Relaxed structures: Pna21 ZnCl2(010) on P-4m2 InGaSb2(100) [zincblende (110)]

3 cells of ZnCl2(010) on 4 of InGaSb2(100), with [100] along [001]; the film is strained by +0.3% and −2.1% in the plane and +1.1% along its normal. The learned potential PET-MAD placed the film on the substrate, for up to three pairs of terminations. DFT then relaxed up to 6 Å on each side of the interface, with the rest of the substrate held and the rest of the film rigid, and the same atoms of each slab alone.

The interface (60 Cl, 20 Ga, 20 In, 40 Sb and 30 Zn atoms), relaxed in r2SCAN+rVV10:
170
Lattice="0 6.3882 0 -17.7786 0 0 0 0 53.76" pbc="T T F"
Sb -13.337 1.559 6.873
Sb -8.892 1.559 6.873
Sb -4.447 1.559 6.873
Sb -0.003 1.559 6.873
Ga -15.559 2.757 7.734
Ga -11.115 2.757 7.734
Ga -6.67 2.757 7.734
Ga -2.225 2.757 7.734
In -17.776 0.079 9.306
In -13.331 0.079 9.306
In -8.887 0.079 9.306
In -4.442 0.079 9.306
Sb -15.557 4.736 9.466
Sb -11.112 4.736 9.466
Sb -6.668 4.736 9.466
Sb -2.223 4.736 9.466
Sb -13.334 1.708 11.634
Sb -8.889 1.708 11.634
Sb -4.445 1.708 11.634
Sb 0 1.708 11.634
Ga -15.556 3.194 11.634
Ga -11.112 3.194 11.634
Ga -6.667 3.194 11.634
Ga -2.222 3.194 11.634
In -13.334 0 13.856
In -8.889 0 13.856
In -4.445 0 13.856
In 0 0 13.856
Sb -15.556 4.681 13.856
Sb -11.112 4.681 13.856
Sb -6.667 4.681 13.856
Sb -2.222 4.681 13.856
Sb -13.334 1.708 16.078
Sb -8.889 1.708 16.078
Sb -4.445 1.708 16.078
Sb 0 1.708 16.078
Ga -15.556 3.194 16.078
Ga -11.112 3.194 16.078
Ga -6.667 3.194 16.078
Ga -2.222 3.194 16.078
In -13.334 0 18.301
In -8.889 0 18.301
In -4.445 0 18.301
In 0 0 18.301
Sb -15.556 4.681 18.301
Sb -11.112 4.681 18.301
Sb -6.667 4.681 18.301
Sb -2.222 4.681 18.301
Sb -13.334 1.708 20.523
Sb -8.889 1.708 20.523
Sb -4.445 1.708 20.523
Sb 0 1.708 20.523
Ga -15.556 3.194 20.523
Ga -11.112 3.194 20.523
Ga -6.667 3.194 20.523
Ga -2.222 3.194 20.523
Sb -15.547 4.732 22.717
Sb -2.239 4.754 22.683
In -8.9 6.331 22.734
In -13.331 0.028 22.787
In -4.462 0.029 22.767
In -0.002 0.059 22.775
Sb -11.131 4.633 22.762
Sb -6.666 4.648 22.754
Sb -0.041 2.014 24.812
Ga -11.107 3.053 24.925
Ga -6.666 3.056 24.904
Sb -4.364 1.767 24.977
Ga -15.54 3.366 25
Ga -2.272 3.492 25.011
Sb -8.878 1.556 25.055
Sb -13.404 1.712 25.067
In -0.203 0.155 26.787
In -8.807 5.901 27.026
In -4.421 6.243 27.01
Sb -11.199 4.456 27.146
Sb -6.485 4.371 27.165
Sb -15.787 4.867 27.184
In -13.329 6.256 27.205
Sb -2.133 4.684 27.367
Cl -5.937 0.785 29.008
Cl -0.101 1.344 29.031
Zn -16.77 3.353 29.084
Cl -11.981 0.797 29.242
Zn -11.227 2.963 29.258
Zn -5.576 3.031 29.253
Cl -8.926 2.584 29.601
Cl -3.304 2.584 29.672
Cl -14.69 2.525 29.782
Cl -0.016 4.121 31.014
Cl -11.771 3.821 31.319
Zn -2.255 3.808 31.263
Cl -8.96 5.942 31.331
Cl -3.077 5.936 31.35
Zn -8.29 3.778 31.444
Cl -6.036 3.781 31.36
Cl -14.835 5.901 31.372
Zn -14.028 3.794 31.525
Zn -14.146 0.633 33.227
Cl -11.869 0.556 33.238
Zn -8.213 0.612 33.213
Cl -5.946 0.569 33.241
Zn -2.291 0.611 33.195
Cl -0.008 0.556 33.236
Cl -2.873 2.8 33.219
Cl -8.983 2.739 33.318
Cl -14.842 2.777 33.366
Cl -11.895 3.774 35.144
Cl -5.969 3.774 35.144
Cl -0.043 3.774 35.144
Zn -17.105 5.923 35.144
Zn -11.179 5.923 35.144
Zn -5.253 5.923 35.144
Cl -14.831 6.009 35.13
Cl -8.905 6.009 35.13
Cl -2.978 6.009 35.13
Cl -11.895 0.579 37.026
Cl -5.969 0.579 37.026
Cl -0.042 0.579 37.026
Zn -17.105 2.727 37.024
Zn -11.179 2.727 37.024
Zn -5.252 2.727 37.024
Cl -14.831 2.815 37.039
Cl -8.905 2.815 37.039
Cl -2.979 2.815 37.039
Cl -11.866 3.73 38.936
Cl -5.94 3.73 38.936
Cl -0.014 3.73 38.936
Cl -14.854 5.963 38.949
Cl -8.927 5.963 38.949
Cl -3.001 5.963 38.949
Zn -14.14 3.815 38.95
Zn -8.214 3.815 38.95
Zn -2.288 3.815 38.95
Cl -11.869 0.536 40.847
Cl -5.943 0.536 40.847
Cl -0.017 0.536 40.847
Zn -14.143 0.622 40.83
Zn -8.217 0.622 40.83
Zn -2.291 0.622 40.83
Cl -14.856 2.77 40.833
Cl -8.929 2.77 40.833
Cl -3.003 2.77 40.833
Cl -14.837 6.002 42.745
Cl -8.911 6.002 42.745
Cl -2.984 6.002 42.745
Cl -11.923 3.784 42.827
Cl -5.997 3.784 42.827
Cl -0.071 3.784 42.827
Zn -17.111 5.924 42.762
Zn -11.185 5.924 42.762
Zn -5.259 5.924 42.762
Cl -11.934 0.584 44.628
Cl -6.008 0.584 44.628
Cl -0.081 0.584 44.628
Zn -17.112 2.726 44.716
Zn -11.186 2.726 44.716
Zn -5.26 2.726 44.716
Cl -14.847 2.835 44.718
Cl -8.921 2.835 44.718
Cl -2.994 2.835 44.718
Zn -14.044 4.439 46.09
Zn -8.118 4.439 46.09
Zn -2.192 4.439 46.09
Cl -11.979 3.709 46.605
Cl -6.053 3.709 46.605
Cl -0.127 3.709 46.605
Cl -15.015 6.139 46.85
Cl -9.088 6.139 46.85
Cl -3.162 6.139 46.85

The strained slab of Pna21 ZnCl2(010) alone (60 Cl and 30 Zn atoms), relaxed in r2SCAN+rVV10:
90
Lattice="0 6.3882 0 -17.7786 0 0 0 0 30.72" pbc="T T F"
Cl -12.06 0.436 6.528
Cl -6.135 0.437 6.527
Cl -0.207 0.437 6.528
Cl -14.955 2.837 6.759
Cl -9.031 2.837 6.758
Cl -3.105 2.836 6.758
Zn -17.02 2.14 7.29
Zn -11.094 2.139 7.291
Zn -5.169 2.139 7.29
Cl -11.901 3.74 8.648
Cl -5.975 3.741 8.647
Cl -0.048 3.742 8.646
Zn -14.169 3.828 8.635
Zn -8.243 3.828 8.635
Zn -2.316 3.828 8.634
Cl -14.92 5.969 8.721
Cl -8.994 5.968 8.721
Cl -3.068 5.969 8.72
Cl -14.902 2.772 10.525
Cl -8.976 2.772 10.525
Cl -3.049 2.772 10.524
Zn -14.161 0.629 10.575
Cl -11.888 0.553 10.597
Zn -8.235 0.629 10.575
Cl -5.962 0.553 10.597
Zn -2.309 0.629 10.575
Cl -0.036 0.553 10.596
Cl -11.908 3.787 12.511
Cl -5.982 3.787 12.511
Cl -0.056 3.787 12.511
Zn -17.118 5.936 12.511
Zn -11.192 5.936 12.511
Zn -5.266 5.936 12.511
Cl -14.844 6.022 12.497
Cl -8.918 6.022 12.497
Cl -2.991 6.022 12.497
Cl -11.908 0.592 14.393
Cl -5.982 0.592 14.393
Cl -0.056 0.592 14.393
Zn -17.118 2.74 14.391
Zn -11.192 2.74 14.391
Zn -5.266 2.74 14.391
Cl -14.844 2.828 14.407
Cl -8.918 2.828 14.407
Cl -2.992 2.828 14.407
Cl -11.879 3.744 16.304
Cl -5.953 3.744 16.304
Cl -0.027 3.744 16.304
Zn -14.154 3.829 16.318
Zn -8.227 3.829 16.318
Zn -2.301 3.829 16.318
Cl -14.867 5.976 16.316
Cl -8.941 5.976 16.316
Cl -3.014 5.976 16.316
Cl -11.882 0.549 18.214
Cl -5.956 0.549 18.214
Cl -0.03 0.549 18.214
Zn -14.157 0.635 18.198
Zn -8.23 0.635 18.198
Zn -2.304 0.635 18.198
Cl -14.869 2.784 18.2
Cl -8.943 2.784 18.2
Cl -3.016 2.784 18.2
Zn -17.124 5.938 20.13
Zn -11.198 5.938 20.13
Zn -5.272 5.938 20.13
Cl -14.85 6.016 20.112
Cl -8.924 6.016 20.112
Cl -2.998 6.016 20.112
Cl -11.936 3.797 20.194
Cl -6.01 3.797 20.194
Cl -0.084 3.797 20.194
Cl -11.947 0.597 21.996
Cl -6.021 0.597 21.996
Cl -0.095 0.597 21.996
Zn -17.125 2.74 22.083
Zn -11.199 2.74 22.083
Zn -5.273 2.74 22.083
Cl -14.86 2.848 22.085
Cl -8.934 2.848 22.085
Cl -3.008 2.848 22.085
Zn -14.057 4.453 23.457
Zn -8.131 4.453 23.457
Zn -2.205 4.453 23.457
Cl -11.993 3.723 23.972
Cl -6.067 3.723 23.972
Cl -0.14 3.723 23.972
Cl -15.028 6.153 24.218
Cl -9.101 6.153 24.218
Cl -3.175 6.153 24.218

The interface (60 Cl, 20 Ga, 20 In, 40 Sb and 30 Zn atoms), relaxed in r2SCAN+rVV10:
170
Lattice="0 6.3882 0 -17.7786 0 0 0 0 53.76" pbc="T T F"
Sb -15.563 4.46 6.879
Sb -11.119 4.46 6.879
Sb -6.674 4.46 6.879
Sb -2.229 4.46 6.879
In -13.341 5.939 7.63
In -8.896 5.939 7.63
In -4.452 5.939 7.63
In -0.007 5.939 7.63
Sb -17.775 1.752 9.322
Sb -13.331 1.752 9.322
Sb -8.886 1.752 9.322
Sb -4.441 1.752 9.322
Ga -15.551 3.246 9.262
Ga -11.106 3.246 9.262
Ga -6.662 3.246 9.262
Ga -2.217 3.246 9.262
In -13.334 0 11.539
In -8.889 0 11.539
In -4.445 0 11.539
In 0 0 11.539
Sb -15.556 4.681 11.539
Sb -11.112 4.681 11.539
Sb -6.667 4.681 11.539
Sb -2.222 4.681 11.539
Sb -13.334 1.708 13.761
Sb -8.889 1.708 13.761
Sb -4.445 1.708 13.761
Sb 0 1.708 13.761
Ga -15.556 3.194 13.761
Ga -11.112 3.194 13.761
Ga -6.667 3.194 13.761
Ga -2.222 3.194 13.761
In -13.334 0 15.984
In -8.889 0 15.984
In -4.445 0 15.984
In 0 0 15.984
Sb -15.556 4.681 15.984
Sb -11.112 4.681 15.984
Sb -6.667 4.681 15.984
Sb -2.222 4.681 15.984
Sb -13.334 1.708 18.206
Sb -8.889 1.708 18.206
Sb -4.445 1.708 18.206
Sb 0 1.708 18.206
Ga -15.556 3.194 18.206
Ga -11.112 3.194 18.206
Ga -6.667 3.194 18.206
Ga -2.222 3.194 18.206
In -13.334 0 20.428
In -8.889 0 20.428
In -4.445 0 20.428
In 0 0 20.428
Sb -15.556 4.681 20.428
Sb -11.112 4.681 20.428
Sb -6.667 4.681 20.428
Sb -2.222 4.681 20.428
Ga -6.667 3.1 22.591
Ga -15.571 3.227 22.628
Ga -2.182 3.195 22.628
Sb -17.775 1.706 22.684
Sb -13.342 1.716 22.681
Sb -8.911 1.656 22.689
Sb -4.425 1.674 22.68
Ga -11.144 3.189 22.65
Sb -15.6 4.977 24.642
Sb -2.121 4.741 24.798
In -8.869 6.215 24.849
In -4.452 6.228 24.827
Sb -6.647 4.483 24.881
Sb -11.205 4.692 24.891
In -13.34 0.194 25.06
In -0.036 0.283 25.132
Ga -15.717 3.407 26.688
Ga -6.58 2.611 26.794
Ga -2.236 3.063 26.831
Ga -11.036 3.069 26.997
Sb -8.934 1.434 27.145
Sb -4.267 1.367 27.16
Sb -13.523 1.977 27.267
Sb -17.709 1.868 27.477
Cl -15.797 4.904 28.518
Cl -3.556 4.167 28.623
Cl -9.995 4.17 28.883
Zn -14.54 0.399 29.077
Zn -9.02 6.262 29.189
Zn -3.311 6.386 29.199
Cl -6.755 5.739 29.527
Cl -1.066 5.921 29.637
Cl -12.652 5.685 29.825
Cl -15.602 0.87 31.078
Cl -9.613 0.535 31.295
Zn -0.078 0.703 31.286
Cl -6.767 2.705 31.301
Zn -6.119 0.531 31.382
Cl -3.861 0.496 31.353
Cl -12.62 2.696 31.369
Cl -0.88 2.832 31.352
Zn -11.876 0.567 31.511
Cl -9.672 3.718 33.224
Cl -3.764 3.736 33.233
Zn -11.95 3.815 33.228
Zn -6.033 3.762 33.19
Zn -0.105 3.862 33.222
Cl -0.707 6.044 33.226
Cl -15.601 3.768 33.25
Cl -6.804 5.894 33.27
Cl -12.628 5.961 33.393
Cl -15.632 0.572 35.142
Cl -9.706 0.572 35.142
Cl -3.78 0.572 35.142
Zn -14.916 2.721 35.142
Zn -8.99 2.721 35.142
Zn -3.063 2.721 35.142
Cl -12.642 2.807 35.128
Cl -6.715 2.807 35.128
Cl -0.789 2.807 35.128
Cl -15.632 3.765 37.024
Cl -9.706 3.765 37.024
Cl -3.78 3.765 37.024
Zn -14.916 5.913 37.022
Zn -8.99 5.913 37.022
Zn -3.063 5.913 37.022
Cl -12.642 6.001 37.037
Cl -6.716 6.001 37.037
Cl -0.79 6.001 37.037
Cl -15.603 0.529 38.934
Cl -9.677 0.529 38.934
Cl -3.751 0.529 38.934
Zn -11.951 0.614 38.949
Zn -6.025 0.614 38.949
Zn -0.099 0.614 38.949
Cl -12.665 2.761 38.947
Cl -6.738 2.761 38.947
Cl -0.812 2.761 38.947
Cl -15.606 3.723 40.845
Cl -9.68 3.723 40.845
Cl -3.754 3.723 40.845
Zn -11.954 3.808 40.828
Zn -6.028 3.808 40.828
Zn -0.102 3.808 40.828
Cl -12.666 5.957 40.831
Cl -6.74 5.957 40.831
Cl -0.814 5.957 40.831
Cl -12.648 2.8 42.743
Cl -6.722 2.8 42.743
Cl -0.795 2.8 42.743
Cl -15.66 0.582 42.825
Cl -9.734 0.582 42.825
Cl -3.808 0.582 42.825
Zn -14.922 2.723 42.761
Zn -8.996 2.723 42.761
Zn -3.07 2.723 42.761
Cl -15.671 3.77 44.626
Cl -9.745 3.77 44.626
Cl -3.818 3.77 44.626
Zn -14.923 5.913 44.714
Zn -8.997 5.913 44.714
Zn -3.071 5.913 44.714
Cl -12.658 6.022 44.716
Cl -6.732 6.022 44.716
Cl -0.805 6.022 44.716
Zn -11.855 1.238 46.088
Zn -5.929 1.238 46.088
Zn -0.003 1.238 46.088
Cl -15.717 0.508 46.603
Cl -9.791 0.508 46.603
Cl -3.864 0.508 46.603
Cl -12.825 2.938 46.848
Cl -6.899 2.938 46.848
Cl -0.973 2.938 46.848

The interface (60 Cl, 20 Ga, 20 In, 40 Sb and 30 Zn atoms), relaxed in r2SCAN+rVV10:
170
Lattice="0 6.3882 0 -17.7786 0 0 0 0 53.76" pbc="T T F"
Sb -13.337 1.559 6.749
Sb -8.892 1.559 6.749
Sb -4.447 1.559 6.749
Sb -0.003 1.559 6.749
Ga -15.559 2.757 7.609
Ga -11.115 2.757 7.609
Ga -6.67 2.757 7.609
Ga -2.225 2.757 7.609
In -17.776 0.079 9.181
In -13.331 0.079 9.181
In -8.887 0.079 9.181
In -4.442 0.079 9.181
Sb -15.557 4.736 9.342
Sb -11.112 4.736 9.342
Sb -6.668 4.736 9.342
Sb -2.223 4.736 9.342
Sb -13.334 1.708 11.509
Sb -8.889 1.708 11.509
Sb -4.445 1.708 11.509
Sb 0 1.708 11.509
Ga -15.556 3.194 11.509
Ga -11.112 3.194 11.509
Ga -6.667 3.194 11.509
Ga -2.222 3.194 11.509
In -13.334 0 13.732
In -8.889 0 13.732
In -4.445 0 13.732
In 0 0 13.732
Sb -15.556 4.681 13.732
Sb -11.112 4.681 13.732
Sb -6.667 4.681 13.732
Sb -2.222 4.681 13.732
Sb -13.334 1.708 15.954
Sb -8.889 1.708 15.954
Sb -4.445 1.708 15.954
Sb 0 1.708 15.954
Ga -15.556 3.194 15.954
Ga -11.112 3.194 15.954
Ga -6.667 3.194 15.954
Ga -2.222 3.194 15.954
In -13.334 0 18.176
In -8.889 0 18.176
In -4.445 0 18.176
In 0 0 18.176
Sb -15.556 4.681 18.176
Sb -11.112 4.681 18.176
Sb -6.667 4.681 18.176
Sb -2.222 4.681 18.176
Sb -13.334 1.708 20.399
Sb -8.889 1.708 20.399
Sb -4.445 1.708 20.399
Sb 0 1.708 20.399
Ga -15.556 3.194 20.399
Ga -11.112 3.194 20.399
Ga -6.667 3.194 20.399
Ga -2.222 3.194 20.399
In -13.357 0.029 22.641
In -0.039 0.004 22.604
Sb -6.656 4.645 22.644
Sb -15.582 4.719 22.595
Sb -11.109 4.721 22.578
Sb -2.244 4.654 22.642
In -8.861 6.386 22.634
In -4.448 6.382 22.624
Sb -13.376 1.916 24.747
Sb -17.769 1.759 24.782
Ga -11.059 3.238 24.772
Sb -4.426 1.63 24.91
Sb -8.88 1.698 24.887
Ga -6.634 3.167 24.883
Ga -2.236 3.197 24.898
Ga -15.626 3.386 24.897
In -13.607 6.321 26.616
In -17.623 6.263 26.826
Sb -11.347 4.739 26.925
Sb -6.794 4.578 27.144
In -4.457 6.198 27.096
In -9.054 6.316 27.075
Sb -2.104 4.578 27.179
Sb -15.525 4.509 27.303
Cl -16.954 1.803 28.506
Cl -4.456 1.981 28.647
Cl -9.852 1.93 28.752
Zn -11.854 3.067 28.829
Zn -1.206 2.858 28.992
Zn -6.583 2.833 29.091
Cl -13.185 1.004 29.181
Cl -7.241 0.575 29.631
Cl -1.868 0.67 29.747
Cl -13.012 3.907 30.66
Zn -12.439 6.067 30.947
Cl -1.154 3.729 31.131
Cl -16.102 5.948 31.147
Cl -7.218 3.62 31.166
Cl -10.175 5.888 31.191
Zn -0.595 5.923 31.213
Cl -4.268 5.65 31.369
Zn -6.516 5.747 31.409
Cl -13.144 0.476 32.949
Zn -15.423 0.505 33.097
Zn -9.506 0.521 33.107
Zn -3.478 0.48 33.121
Cl -4.262 2.596 33.103
Cl -16.107 2.668 33.081
Cl -10.236 2.662 33.091
Cl -1.226 0.387 33.236
Cl -7.242 0.411 33.258
Cl -13.145 3.6 34.994
Cl -7.219 3.6 34.994
Cl -1.293 3.6 34.994
Zn -15.419 3.688 34.979
Zn -9.493 3.688 34.979
Zn -3.566 3.688 34.979
Cl -16.135 5.836 34.981
Cl -10.209 5.836 34.981
Cl -4.282 5.836 34.981
Cl -13.168 0.452 36.904
Cl -7.241 0.452 36.904
Cl -1.315 0.452 36.904
Zn -12.454 2.599 36.906
Zn -6.528 2.599 36.906
Zn -0.602 2.599 36.906
Cl -16.106 2.684 36.891
Cl -10.18 2.684 36.891
Cl -4.254 2.684 36.891
Cl -13.169 3.644 38.788
Cl -7.243 3.644 38.788
Cl -1.317 3.644 38.788
Zn -12.457 5.793 38.785
Zn -6.531 5.793 38.785
Zn -0.605 5.793 38.785
Cl -16.109 5.879 38.802
Cl -10.183 5.879 38.802
Cl -4.257 5.879 38.802
Cl -13.145 0.405 40.699
Cl -7.218 0.405 40.699
Cl -1.292 0.405 40.699
Zn -15.419 0.492 40.713
Zn -9.493 0.492 40.713
Zn -3.567 0.492 40.713
Cl -16.135 2.641 40.713
Cl -10.209 2.641 40.713
Cl -4.283 2.641 40.713
Cl -13.141 3.557 42.648
Cl -7.215 3.557 42.648
Cl -1.288 3.557 42.648
Zn -15.41 3.68 42.596
Zn -9.484 3.68 42.596
Zn -3.558 3.68 42.596
Cl -16.147 5.829 42.587
Cl -10.22 5.829 42.587
Cl -4.294 5.829 42.587
Cl -16.103 2.728 44.536
Cl -10.177 2.728 44.536
Cl -4.251 2.728 44.536
Cl -13.223 0.402 44.612
Cl -7.297 0.402 44.612
Cl -1.37 0.402 44.612
Zn -12.452 2.512 44.56
Zn -6.526 2.512 44.56
Zn -0.6 2.512 44.56
Zn -11.992 5.604 46.099
Zn -6.066 5.604 46.099
Zn -0.14 5.604 46.099
Cl -13.101 3.685 46.408
Cl -7.175 3.685 46.408
Cl -1.249 3.685 46.408
Cl -16.156 6.334 46.986
Cl -10.23 6.334 46.986
Cl -4.304 6.334 46.986

The strained slab of Pna21 ZnCl2(010) alone (60 Cl and 30 Zn atoms), relaxed in r2SCAN+rVV10:
90
Lattice="0 6.3882 0 -17.7786 0 0 0 0 32" pbc="T T F"
Cl -0.183 3.995 6.886
Cl -10.087 3.038 6.976
Cl -4.038 3.076 6.956
Cl -7.074 0.396 7.304
Cl -1.578 0.567 7.329
Cl -13.079 0.505 7.362
Zn -1.818 2.745 7.744
Zn -11.921 2.378 7.758
Zn -5.546 1.907 8.081
Zn -0.599 5.511 8.826
Cl -13.273 3.585 9.106
Cl -6.99 3.349 9.174
Zn -6.657 5.55 9.164
Zn -12.536 5.71 9.241
Cl -16.15 5.892 9.236
Cl -4.422 6.386 9.208
Cl -10.246 5.881 9.274
Cl -1.832 3.809 9.758
Cl -1.247 0.479 10.954
Cl -7.291 0.179 11.099
Cl -13.234 0.356 11.129
Zn -15.547 0.482 11.178
Zn -9.551 0.463 11.199
Cl -10.187 2.641 11.2
Cl -16.162 2.665 11.22
Zn -3.41 0.531 11.317
Cl -4.469 2.556 11.387
Cl -13.161 3.608 13.123
Cl -7.235 3.608 13.123
Cl -1.309 3.608 13.123
Zn -15.435 3.696 13.108
Zn -9.509 3.696 13.108
Zn -3.583 3.696 13.108
Cl -16.151 5.844 13.11
Cl -10.225 5.844 13.11
Cl -4.299 5.844 13.11
Cl -13.184 0.46 15.033
Cl -7.258 0.46 15.033
Cl -1.331 0.46 15.033
Zn -12.471 2.607 15.035
Zn -6.545 2.607 15.035
Zn -0.618 2.607 15.035
Cl -16.123 2.692 15.02
Cl -10.196 2.692 15.02
Cl -4.27 2.692 15.02
Cl -13.186 3.652 16.917
Cl -7.26 3.652 16.917
Cl -1.333 3.652 16.917
Zn -12.474 5.801 16.914
Zn -6.548 5.801 16.914
Zn -0.621 5.801 16.914
Cl -16.126 5.887 16.931
Cl -10.199 5.887 16.931
Cl -4.273 5.887 16.931
Cl -13.161 0.413 18.828
Cl -7.235 0.413 18.828
Cl -1.309 0.413 18.828
Zn -15.435 0.5 18.842
Zn -9.509 0.5 18.842
Zn -3.583 0.5 18.842
Cl -16.152 2.648 18.842
Cl -10.225 2.648 18.842
Cl -4.299 2.648 18.842
Zn -15.426 3.688 20.724
Zn -9.5 3.688 20.724
Zn -3.574 3.688 20.724
Cl -16.163 5.837 20.716
Cl -10.237 5.837 20.716
Cl -4.311 5.837 20.716
Cl -13.157 3.564 20.776
Cl -7.231 3.564 20.776
Cl -1.305 3.564 20.776
Cl -13.239 0.41 22.741
Cl -7.313 0.41 22.741
Cl -1.387 0.41 22.741
Zn -12.469 2.52 22.689
Zn -6.542 2.52 22.689
Zn -0.616 2.52 22.689
Cl -16.12 2.736 22.665
Cl -10.193 2.736 22.665
Cl -4.267 2.736 22.665
Zn -12.008 5.612 24.227
Zn -6.082 5.612 24.227
Zn -0.156 5.612 24.227
Cl -13.117 3.692 24.537
Cl -7.191 3.692 24.537
Cl -1.265 3.692 24.537
Cl -16.172 6.342 25.115
Cl -10.246 6.342 25.115
Cl -4.32 6.342 25.115
